Relaxed structures: Pnma SrHfO3(001) on Imma MgB7(010)

1 cell of SrHfO3(001) on 1 of MgB7(010), with [100] along [100]; the film is strained by +3.0% and −0.7% in the plane and −1.0% along its normal. The learned potential PET-MAD placed the film on the substrate, for up to three pairs of terminations. DFT then relaxed up to 6 Å on each side of the interface, with the rest of the substrate held and the rest of the film rigid, and the same atoms of each slab alone.

The interface (112 B, 14 Hf, 16 Mg, 42 O and 14 Sr atoms), relaxed in r2SCAN+rVV10:
198
Lattice="5.9545 0 0 0 8.0925 0 0 0 53.76" pbc="T T F"
Mg 4.498 1.989 6.702
Mg 5.935 5.217 7.173
B 5.944 7.854 7.615
B 3 4.261 7.686
B 0.029 3.065 7.928
B 2.958 0.984 8.073
B 0.026 1.389 8.374
B 2.97 2.672 8.376
B 4.498 0.346 8.47
B 1.458 0.353 8.466
B 1.521 3.699 8.471
B 4.454 3.698 8.501
B 2.051 5.392 8.664
B 3.911 5.39 8.674
B 0.949 6.776 8.688
B 5.014 6.773 8.695
B 0.932 1.325 9.959
B 5.027 1.327 9.97
B 2.05 2.719 9.971
B 3.91 2.719 9.989
B 1.515 4.409 10.133
B 4.447 4.406 10.149
B 1.471 7.732 10.135
B 4.482 7.734 10.14
B 2.979 5.47 10.186
B 0.001 6.676 10.2
B 0.002 4.97 10.819
B 2.977 7.168 10.824
B 0.001 0.204 11.036
B 2.977 3.841 11.037
Mg 2.977 1.097 11.902
Mg 0 2.95 11.902
Mg 1.489 6.069 11.902
Mg 4.466 6.069 11.902
B 0 0.198 12.773
B 2.977 3.848 12.773
B 0 4.98 13.03
B 2.977 7.159 13.03
B 2.977 5.473 13.645
B 0 6.666 13.645
B 1.506 4.408 13.692
B 4.448 4.408 13.692
B 1.471 7.731 13.692
B 4.484 7.731 13.692
B 0.927 1.322 13.84
B 5.027 1.322 13.84
B 2.05 2.724 13.84
B 3.904 2.724 13.84
B 2.05 5.368 15.173
B 3.904 5.368 15.173
B 0.927 6.771 15.173
B 5.027 6.771 15.173
B 1.471 0.361 15.321
B 4.484 0.361 15.321
B 1.506 3.685 15.321
B 4.448 3.685 15.321
B 0 1.427 15.367
B 2.977 2.619 15.367
B 2.977 0.934 15.983
B 0 3.113 15.983
B 2.977 4.244 16.239
B 0 7.894 16.239
Mg 1.489 2.023 17.11
Mg 4.466 2.023 17.11
Mg 0 5.143 17.11
Mg 2.977 6.996 17.11
B 2.977 4.244 17.981
B 0 7.894 17.981
B 2.977 0.934 18.238
B 0 3.113 18.238
B 1.471 0.361 18.9
B 4.483 0.361 18.9
B 0 1.427 18.853
B 2.977 2.619 18.853
B 1.506 3.685 18.9
B 4.448 3.685 18.9
B 2.05 5.368 19.048
B 3.904 5.368 19.048
B 0.927 6.771 19.048
B 5.027 6.771 19.048
B 0.927 1.322 20.381
B 5.027 1.322 20.381
B 2.05 2.724 20.381
B 3.904 2.724 20.381
B 1.506 4.408 20.529
B 4.448 4.408 20.529
B 1.471 7.731 20.529
B 4.483 7.731 20.529
B 2.977 5.473 20.575
B 0 6.666 20.575
B 0 4.98 21.191
B 2.977 7.159 21.191
B 0 0.198 21.447
B 2.977 3.848 21.447
Mg 2.977 1.097 22.318
Mg 0 2.95 22.318
Mg 1.489 6.069 22.318
Mg 4.466 6.069 22.318
B 5.945 0.206 23.203
B 2.994 3.827 23.183
B 0.001 4.973 23.442
B 2.976 7.158 23.457
B 2.984 5.453 24.047
B 1.521 4.385 24.074
B 4.455 4.394 24.113
B 5.942 6.662 24.075
B 1.456 7.733 24.1
B 4.48 7.739 24.141
B 0.92 1.328 24.266
B 5.038 1.332 24.292
B 2.067 2.704 24.252
B 3.919 2.711 24.275
B 2.019 5.304 25.524
B 3.909 5.319 25.576
B 0.905 6.747 25.562
B 5.026 6.766 25.621
B 1.479 0.385 25.698
B 1.514 3.66 25.675
B 4.49 0.381 25.788
B 5.939 1.433 25.848
B 3.015 2.597 25.82
B 4.442 3.668 25.76
B 0.003 3.208 26.378
B 2.995 0.944 26.473
B 0.046 7.945 26.642
B 2.971 4.179 26.684
Mg 2.816 6.918 26.79
Mg 1.509 2.113 27.448
O 0.285 3.677 28.008
O 0.2 0.012 28.104
Sr 4.577 2.019 28.679
Sr 5.047 5.875 28.7
O 2.236 6.271 28.658
Hf 1.973 4.294 29.126
Hf 1.969 0.073 29.316
O 2.064 2.175 29.44
O 3.646 4.431 30.291
O 3.749 7.961 30.263
O 0.642 4.681 30.656
O 0.817 7.962 30.902
O 5.12 2.186 31.496
Hf 4.969 0.158 31.919
Hf 4.973 4.199 31.89
Sr 1.778 2.185 32.018
Sr 2.231 6.183 31.988
O 4.801 6.229 32.367
O 3.301 0.475 33.177
O 3.289 3.92 33.168
O 0.322 0.472 33.537
O 0.322 3.912 33.536
O 1.882 6.238 34.387
Sr 4.776 2.192 34.747
Hf 1.979 0.169 34.791
Hf 1.98 4.216 34.792
Sr 5.138 6.238 34.837
O 2.077 2.192 35.196
O 3.638 4.519 36.048
O 3.637 7.958 36.048
O 0.66 4.519 36.389
O 0.66 7.959 36.389
O 5.054 2.192 37.241
Hf 4.956 0.169 37.645
Hf 4.957 4.216 37.645
Sr 2.16 6.239 37.599
Sr 1.798 2.192 37.69
O 4.858 6.238 38.05
O 3.299 0.474 38.9
O 3.299 3.911 38.901
O 0.322 0.472 39.242
O 0.322 3.912 39.242
O 1.882 6.238 40.093
Hf 1.979 0.169 40.497
Sr 4.776 2.192 40.453
Hf 1.98 4.216 40.498
Sr 5.138 6.238 40.543
O 2.077 2.192 40.902
O 3.638 4.519 41.753
O 3.637 7.958 41.754
O 0.66 4.519 42.095
O 0.66 7.959 42.095
O 5.088 2.193 42.987
Sr 2.171 6.239 43.308
Hf 4.99 0.16 43.38
Sr 1.745 2.193 43.365
Hf 4.99 4.226 43.381
O 4.768 6.239 43.78
O 3.158 0.43 44.437
O 3.16 3.954 44.44
O 0.284 0.344 45.004
O 0.285 4.043 45.003
Hf 2.264 0.218 46.16
Hf 2.264 4.17 46.161
O 1.808 6.241 46.184
Sr 5.169 6.243 46.276
Sr 5.136 2.196 46.408
O 1.763 2.195 46.592
O 3.938 0.127 47.101
O 3.939 4.264 47.1

The strained slab of Pnma SrHfO3(001) alone (14 Hf, 42 O and 14 Sr atoms), relaxed in r2SCAN+rVV10:
70
Lattice="5.9545 0 0 0 8.0925 0 0 0 32" pbc="T T F"
O 0.042 0.229 6.543
O 0.042 4.187 6.543
O 2.204 6.254 7.058
Sr 4.777 6.254 7.212
Sr 4.749 2.208 7.37
Hf 1.708 0.136 7.497
O 2.138 2.208 7.487
Hf 1.708 4.279 7.496
O 3.681 0.013 8.633
O 3.681 4.403 8.633
O 0.809 4.5 9.21
O 0.809 8.008 9.211
O 5.155 2.208 9.854
Hf 4.931 0.195 10.267
Sr 1.794 2.208 10.338
Hf 4.931 4.22 10.267
Sr 2.231 6.254 10.286
O 4.825 6.254 10.655
O 3.309 0.495 11.543
O 3.309 3.92 11.543
O 0.315 0.487 11.893
O 0.315 3.927 11.893
O 1.875 6.253 12.744
Hf 1.972 0.184 13.148
Sr 4.769 2.207 13.104
Hf 1.973 4.231 13.149
Sr 5.131 6.253 13.194
O 2.07 2.207 13.553
O 3.631 4.534 14.404
O 3.63 7.973 14.405
O 0.653 4.534 14.746
O 0.653 7.974 14.746
O 5.047 2.207 15.598
Hf 4.949 0.184 16.002
Sr 1.791 2.207 16.047
Hf 4.95 4.231 16.001
Sr 2.154 6.253 15.956
O 4.851 6.253 16.407
O 3.292 0.489 17.256
O 3.292 3.926 17.258
O 0.315 0.487 17.599
O 0.315 3.927 17.599
O 1.875 6.253 18.45
Sr 4.769 2.207 18.809
Hf 1.972 0.184 18.854
Hf 1.973 4.231 18.855
Sr 5.131 6.253 18.9
O 2.07 2.207 19.259
O 3.631 4.534 20.11
O 3.63 7.973 20.11
O 0.653 4.534 20.451
O 0.653 7.974 20.452
O 5.081 2.208 21.344
Hf 4.983 0.174 21.737
Sr 1.738 2.208 21.722
Hf 4.984 4.241 21.738
Sr 2.164 6.254 21.665
O 4.761 6.254 22.137
O 3.151 0.445 22.794
O 3.153 3.969 22.796
O 0.277 0.359 23.36
O 0.278 4.058 23.359
Hf 2.257 0.233 24.517
Hf 2.257 4.185 24.517
O 1.801 6.256 24.541
Sr 5.162 6.258 24.633
Sr 5.129 2.211 24.764
O 1.756 2.21 24.949
O 3.932 0.141 25.458
O 3.933 4.279 25.457

The interface (112 B, 14 Hf, 16 Mg, 42 O and 14 Sr atoms), relaxed in r2SCAN+rVV10:
198
Lattice="5.9545 0 0 0 8.0925 0 0 0 56" pbc="T T F"
Mg 4.498 1.989 7.56
Mg 5.935 5.217 8.031
B 3 4.261 8.544
B 5.944 7.854 8.474
B 0.029 3.065 8.786
B 2.958 0.984 8.931
B 0.026 1.389 9.232
B 2.97 2.672 9.235
B 4.498 0.346 9.329
B 1.458 0.353 9.325
B 1.521 3.699 9.33
B 4.454 3.698 9.36
B 2.051 5.392 9.522
B 3.911 5.39 9.533
B 0.949 6.776 9.546
B 5.014 6.773 9.553
B 0.932 1.325 10.817
B 5.027 1.327 10.829
B 2.05 2.719 10.829
B 3.91 2.719 10.848
B 1.515 4.409 10.992
B 4.447 4.406 11.007
B 2.979 5.47 11.044
B 1.471 7.732 10.993
B 4.482 7.734 10.999
B 0.001 6.676 11.058
B 0.002 4.97 11.678
B 2.977 7.168 11.682
B 0.001 0.204 11.894
B 2.977 3.841 11.895
Mg 2.977 1.097 12.761
Mg 0 2.95 12.761
Mg 1.489 6.069 12.761
Mg 4.466 6.069 12.761
B 0 0.198 13.632
B 2.977 3.848 13.632
B 0 4.98 13.888
B 2.977 7.159 13.888
B 2.977 5.473 14.504
B 0 6.666 14.504
B 1.506 4.408 14.55
B 4.448 4.408 14.55
B 1.471 7.731 14.55
B 4.484 7.731 14.55
B 0.927 1.322 14.698
B 5.027 1.322 14.698
B 2.05 2.724 14.698
B 3.904 2.724 14.698
B 2.05 5.368 16.031
B 3.904 5.368 16.031
B 0.927 6.771 16.031
B 5.027 6.771 16.031
B 1.471 0.361 16.179
B 4.484 0.361 16.179
B 0 1.427 16.226
B 2.977 2.619 16.226
B 1.506 3.685 16.179
B 4.448 3.685 16.179
B 2.977 0.934 16.841
B 0 3.113 16.841
B 2.977 4.244 17.098
B 0 7.894 17.098
Mg 1.489 2.023 17.969
Mg 4.466 2.023 17.969
Mg 0 5.143 17.969
Mg 2.977 6.996 17.969
B 2.977 4.244 18.84
B 0 7.894 18.84
B 2.977 0.934 19.096
B 0 3.113 19.096
B 0 1.427 19.712
B 2.977 2.619 19.712
B 1.471 0.361 19.758
B 4.483 0.361 19.758
B 1.506 3.685 19.758
B 4.448 3.685 19.758
B 2.05 5.368 19.906
B 3.904 5.368 19.906
B 0.927 6.771 19.906
B 5.027 6.771 19.906
B 0.927 1.322 21.239
B 5.027 1.322 21.239
B 2.05 2.724 21.239
B 3.904 2.724 21.239
B 1.506 4.408 21.387
B 4.448 4.408 21.387
B 2.977 5.473 21.434
B 0 6.666 21.434
B 1.471 7.731 21.387
B 4.483 7.731 21.387
B 0 4.98 22.049
B 2.977 7.159 22.049
B 0 0.198 22.306
B 2.977 3.848 22.306
Mg 2.977 1.097 23.177
Mg 0 2.95 23.177
Mg 1.489 6.069 23.177
Mg 4.466 6.069 23.177
B 5.954 0.217 24.054
B 2.981 3.828 24.054
B 5.952 4.974 24.292
B 2.98 7.162 24.308
B 2.979 5.456 24.916
B 5.951 6.663 24.922
B 1.457 7.729 24.948
B 1.506 4.409 24.954
B 4.448 4.41 24.979
B 4.499 7.725 24.982
B 0.915 1.336 25.131
B 2.037 2.732 25.138
B 5.034 1.33 25.158
B 3.916 2.729 25.16
B 2.014 5.332 26.41
B 3.925 5.335 26.435
B 0.911 6.75 26.432
B 5.051 6.755 26.467
B 1.429 0.363 26.554
B 4.549 0.361 26.623
B 1.474 3.697 26.583
B 4.447 3.696 26.635
B 5.922 1.432 26.717
B 2.991 2.707 26.704
B 3.011 1.037 26.882
B 5.918 3.164 27.285
B 2.937 4.25 27.593
Mg 2.921 6.973 27.639
B 0.075 7.899 27.606
Mg 1.453 1.964 28.264
O 0.109 3.412 28.86
O 3.23 7.493 29.406
Sr 4.487 1.649 29.781
O 1.922 1.77 30.108
Sr 4.676 5.681 30.085
Hf 1.455 3.841 30.362
Hf 1.552 7.822 30.449
O 1.18 5.822 30.644
O 5.694 0.15 31.431
O 5.862 3.425 31.576
O 2.872 3.725 31.812
O 2.617 7.977 32.118
O 4.504 5.832 32.685
Sr 1.342 1.803 33.108
Hf 4.507 3.801 33.113
Hf 4.491 7.852 33.095
Sr 1.711 5.823 33.234
O 4.515 1.786 33.533
O 0.207 4.082 34.391
O 0.194 7.59 34.368
O 3.19 4.101 34.728
O 3.189 7.541 34.728
O 1.629 1.774 35.579
Sr 4.69 5.821 35.939
Sr 4.327 1.775 36.029
Hf 1.532 3.797 35.983
Hf 1.531 7.845 35.984
O 1.435 5.821 36.388
O 5.828 0.055 37.239
O 5.829 3.494 37.24
O 2.851 0.055 37.581
O 2.851 3.495 37.581
O 4.412 5.821 38.433
Sr 1.351 1.775 38.791
Hf 4.509 3.798 38.837
Hf 4.508 7.845 38.837
Sr 1.713 5.821 38.882
O 4.607 1.775 39.242
O 0.212 4.103 40.091
O 0.212 7.54 40.093
O 3.19 4.101 40.434
O 3.189 7.541 40.434
O 1.629 1.774 41.285
Sr 4.69 5.821 41.645
Sr 4.327 1.775 41.735
Hf 1.532 3.797 41.689
Hf 1.531 7.845 41.69
O 1.435 5.821 42.094
O 5.828 0.055 42.945
O 5.829 3.494 42.945
O 2.851 0.055 43.286
O 2.851 3.495 43.287
O 4.496 5.83 44.144
Sr 1.382 1.786 44.545
Hf 4.542 3.799 44.552
Sr 1.641 5.796 44.56
Hf 4.464 7.846 44.564
O 4.568 1.775 44.941
O 0.347 7.65 45.636
O 2.98 4.177 45.87
O 0.029 3.982 46.037
O 3.271 7.587 46.257
O 1.666 1.777 47.256
Hf 1.286 7.811 47.344
Hf 1.877 3.857 47.429
Sr 4.434 1.741 47.454
Sr 4.624 5.783 47.535
O 1.414 5.808 47.764
O 5.598 7.959 48.344
O 3.5 3.765 48.479

The strained slab of Pnma SrHfO3(001) alone (14 Hf, 42 O and 14 Sr atoms), relaxed in r2SCAN+rVV10:
70
Lattice="5.9545 0 0 0 8.0925 0 0 0 33.6" pbc="T T F"
O 5.518 3.818 7.18
O 3.385 7.725 7.259
O 1.643 1.786 7.885
Sr 4.368 1.805 8.089
Hf 1.188 3.738 8.216
Sr 4.561 5.851 8.176
Hf 1.754 7.867 8.268
O 1.386 5.815 8.371
O 5.725 0.005 9.348
O 3.057 3.628 9.561
O 0.128 3.452 9.808
O 2.707 8.016 9.967
O 4.455 5.819 10.688
Sr 1.427 1.76 11.065
Hf 4.473 3.795 11.079
Sr 1.657 5.793 11.081
Hf 4.537 7.835 11.054
O 4.488 1.764 11.455
O 0.221 7.577 12.289
O 0.158 4.118 12.406
O 3.176 4.092 12.672
O 3.175 7.532 12.672
O 1.615 1.765 13.523
Hf 1.518 3.788 13.927
Sr 4.676 5.812 13.883
Hf 1.517 7.835 13.928
Sr 4.313 1.766 13.973
O 1.42 5.812 14.332
O 5.814 0.046 15.183
O 5.814 3.485 15.183
O 2.837 0.046 15.524
O 2.837 3.486 15.525
O 4.397 5.812 16.377
Sr 1.337 1.766 16.735
Hf 4.495 3.788 16.78
Sr 1.699 5.812 16.826
Hf 4.494 7.835 16.78
O 4.593 1.766 17.185
O 0.198 4.094 18.035
O 0.198 7.531 18.037
O 3.176 4.092 18.378
O 3.175 7.532 18.377
O 1.615 1.765 19.229
Hf 1.518 3.788 19.633
Sr 4.676 5.812 19.588
Hf 1.517 7.835 19.633
Sr 4.313 1.766 19.679
O 1.42 5.812 20.038
O 5.814 0.046 20.889
O 5.814 3.485 20.889
O 2.837 0.046 21.23
O 2.837 3.486 21.23
O 4.482 5.82 22.088
Sr 1.368 1.777 22.488
Hf 4.528 3.79 22.496
Sr 1.627 5.787 22.504
Hf 4.45 7.837 22.508
O 4.554 1.766 22.884
O 0.333 7.641 23.579
O 2.966 4.168 23.814
O 0.014 3.973 23.981
O 3.257 7.577 24.2
O 1.652 1.768 25.199
Hf 1.272 7.801 25.288
Sr 4.419 1.732 25.397
Hf 1.863 3.848 25.372
Sr 4.609 5.774 25.479
O 1.4 5.799 25.708
O 5.584 7.95 26.288
O 3.485 3.756 26.422
